Relaxed crystal structures

Sn2Te5 (C2/m), relaxed in r2SCAN+rVV10:
{"group": "C2/m", "cell": {"a": 14.419, "b": 4.288, "c": 9.673, "beta": 124.97}, "sites": [["Sn", "4i", 0.3779, 0, 0.6386], ["Te", "2a", 0, 0, 0], ["Te", "4i", 0.1191, 0, 0.5709], ["Te", "4i", 0.3899, 0, 0.0872]]}

KHoTe4 (P4/nbm), relaxed in r2SCAN+rVV10:
{"group": "P4/nbm", "origin": 2, "cell": {"a": 6.802, "c": 8.603}, "sites": [["K", "2a", 0.25, 0.25, 0], ["Ho", "2b", 0.25, 0.25, 0.5], ["Te", "8m", 0.1044, 0.8956, 0.2887]]}

InSiTe3 (R-3), relaxed in r2SCAN+rVV10:
{"group": "R-3", "cell": {"a": 7.076, "c": 21.653}, "sites": [["In", "6c", 0, 0, 0.3332], ["Si", "6c", 0, 0, 0.0534], ["Te", "18f", 0.3393, 0.0001, 0.0874]]}
